Relaxed crystal structures

Rb2BaPa2O7 (I4/mmm), relaxed in r2SCAN:
{"group": "I4/mmm", "cell": {"a": 4.419, "c": 23.03}, "sites": [["Rb", "4e", 0, 0, 0.1938], ["Ba", "2a", 0, 0, 0], ["Pa", "4e", 0, 0, 0.4035], ["O", "2b", 0, 0, 0.5], ["O", "4e", 0, 0, 0.3162], ["O", "8g", 0, 0.5, 0.0858]]}

Cs2BaPa2O7 (I4/mmm), relaxed in r2SCAN:
{"group": "I4/mmm", "cell": {"a": 4.439, "c": 23.931}, "sites": [["Cs", "4e", 0, 0, 0.1938], ["Ba", "2a", 0, 0, 0], ["Pa", "4e", 0, 0, 0.4076], ["O", "2b", 0, 0, 0.5], ["O", "4e", 0, 0, 0.3234], ["O", "8g", 0, 0.5, 0.0823]]}
